Relaxed surfaces of BaPbHf2O6 (R3)

Miller indices refer to the conventional cell with roughly a = 5.9 Å, c = 14.4 Å. A slab's termination, or an adsorbate's site, needn't be the most stable one. Unless it was free, the lattice is the bulk crystal's, which may come from another functional.

A (01-12) slab (3 Ba, 6 Hf, 18 O and 3 Pb atoms), relaxed in r2SCAN with the first 10 atoms held:
30
Lattice="5.8797 0 0 0 5.9044 0 0 0 26.2857" pbc="T T F"
Ba 2.94 0.163 12.122
O 3.059 3.015 12.067
O 5.788 5.867 12.066
Pb 0 3.382 12.309
O 1.421 1.622 14.05
O 1.455 4.509 13.999
O 4.516 4.418 14.128
Hf 0 0.173 14.204
O 4.339 1.503 14.219
Hf 2.94 3.076 14.169
O 0.355 0.13 7.957
Pb 2.617 0.49 8.034
O 2.629 2.786 7.968
Ba 5.841 3.199 7.979
O 4.237 4.678 9.829
Hf 5.833 0.148 9.946
O 4.589 1.75 9.91
Hf 2.916 3.104 9.97
O 1.736 1.274 10.082
O 1.227 4.268 10.149
Ba 5.877 3.092 16.197
O 0.076 0.071 16.309
O 2.874 3.093 16.305
Pb 3.015 0.211 16.703
Hf 0.044 0.115 18.239
O 4.408 1.585 18.24
Hf 2.933 3.111 18.23
O 1.527 1.557 18.329
O 4.386 4.591 18.295
O 1.471 4.542 18.404

A (01-12) slab (3 Ba, 6 Hf, 18 O and 3 Pb atoms), relaxed in r2SCAN with the first 10 atoms held:
30
Lattice="5.8797 0 0 0 5.9044 0 0 0 26.6095" pbc="T T F"
O 4.395 1.532 12.066
O 4.361 4.549 12.118
Hf 0 0.099 12.236
O 1.576 1.441 12.196
Hf 2.94 3.101 12.271
O 1.399 4.43 12.287
O 3.059 3.015 14.301
O 5.788 5.867 14.3
Ba 2.94 0.163 14.355
Pb 0 3.382 14.543
O 1.462 4.511 8.016
O 1.506 1.539 8.135
O 4.398 4.541 8.136
Hf 0.034 0.075 8.206
O 4.396 1.55 8.22
Hf 2.926 3.098 8.212
Pb 2.996 0.236 9.805
O 0.082 0.018 10.138
O 2.859 3.07 10.143
Ba 5.873 3.04 10.167
O 1.701 1.379 16.343
O 1.321 4.376 16.335
Hf 5.855 0.207 16.427
Hf 2.955 3.12 16.399
O 4.596 1.777 16.5
O 4.357 4.634 16.554
Pb 2.593 0.549 18.406
O 2.665 2.813 18.442
O 0.347 0.209 18.453
Ba 5.874 3.258 18.467

A (01-15) slab (10 Ba, 20 Hf, 60 O and 10 Pb atoms), relaxed in r2SCAN with the first 32 atoms held:
100
Lattice="10.1982 0 0 -3.3899 11.2602 0 0 0 28.4518" pbc="T T F"
Hf 3.476 1.046 12.402
Hf 1.781 6.676 12.402
O 4.358 2.863 12.86
O 3.414 5.522 12.938
O 2.663 8.493 12.86
O 1.719 11.152 12.938
O -0.769 2.714 12.995
O -2.464 8.344 12.995
Pb 0.263 0.079 13.37
Pb -1.432 5.709 13.37
Hf 5.214 4.64 13.714
Hf 3.519 10.27 13.714
O 2.488 0.845 14.21
O 6.941 3.676 14.193
O 0.793 6.475 14.21
O 5.246 9.306 14.193
O 7.609 0.83 14.296
Ba 1.818 3.617 14.346
O 5.915 6.46 14.296
Ba 0.123 9.247 14.346
Hf 8.589 2.586 14.921
Hf 6.894 8.216 14.921
O -0.727 4.402 15.379
O -2.422 10.032 15.379
O 0.024 1.431 15.457
O 4.345 4.253 15.514
O -1.671 7.061 15.457
O 2.65 9.883 15.514
Pb 5.377 1.619 15.889
Pb 3.682 7.249 15.889
Hf 1.824 0.549 16.233
Hf 0.129 6.179 16.233
O 2.301 6.894 7.626
O 3.885 1.152 7.711
Pb 8.888 3.085 8.209
O 8.147 5.234 8.206
Pb 7.23 8.14 8.426
Hf 5.326 1.585 8.828
Hf 3.678 7.328 8.807
Ba 0.307 6.286 8.992
O 4.406 9.155 9.01
O 7.057 0.641 9.075
O 5.324 6.262 9.094
Ba 1.971 0.548 9.17
O 0.624 3.552 9.173
O -0.953 8.893 9.203
O 5.753 3.457 9.285
Hf 6.915 5.112 9.779
Hf 5.105 10.812 9.998
O 9.61 1.221 10.283
O 6.831 9.643 10.259
O 7.66 6.96 10.439
O 4.394 1.156 10.512
O 8.378 3.791 10.509
O 2.716 6.975 10.51
Pb 3.746 4.173 10.829
Pb 1.739 9.686 10.934
Hf 0.121 3.107 11.089
Hf -1.583 8.736 11.131
O 1.872 2.147 11.644
O 5.861 4.928 11.707
O 0.2 7.881 11.706
O -0.83 10.55 11.739
O 4.243 10.578 11.727
O 0.779 4.964 11.774
Ba 6.929 2.129 11.858
Ba 5.284 7.662 11.854
O 5.806 7.954 16.639
Ba 6.823 5.276 16.735
O 2.55 2.363 16.775
O 7.73 2.438 16.832
O 1.729 5.023 16.771
O 0.905 7.943 16.831
Ba 5.12 10.612 16.778
O 0.206 10.961 16.761
Hf 3.579 4.111 17.517
Hf 1.736 9.696 17.553
O 4.275 5.954 17.866
O 3.437 8.637 17.919
O 6.088 0.382 18.015
Pb 0.54 3.278 17.991
O -0.744 5.639 18.043
O 0.956 0.432 18.098
O 5.204 2.977 18.11
Hf 7.134 2.144 18.663
Hf 5.083 7.686 18.899
O 6.854 6.659 19.089
O 2.416 3.768 19.151
O 6.013 9.487 19.175
Ba 3.461 1.001 19.28
O 0.849 9.608 19.371
O 8.634 1.095 19.504
O 7.719 3.839 19.593
Ba 1.914 6.603 19.561
Hf 8.39 5.739 19.683
Hf 6.81 11.113 19.703
O 4.051 7.321 20.423
O -0.615 6.88 20.754
O -1.768 10.893 20.795
Pb -0.296 9.125 21.225
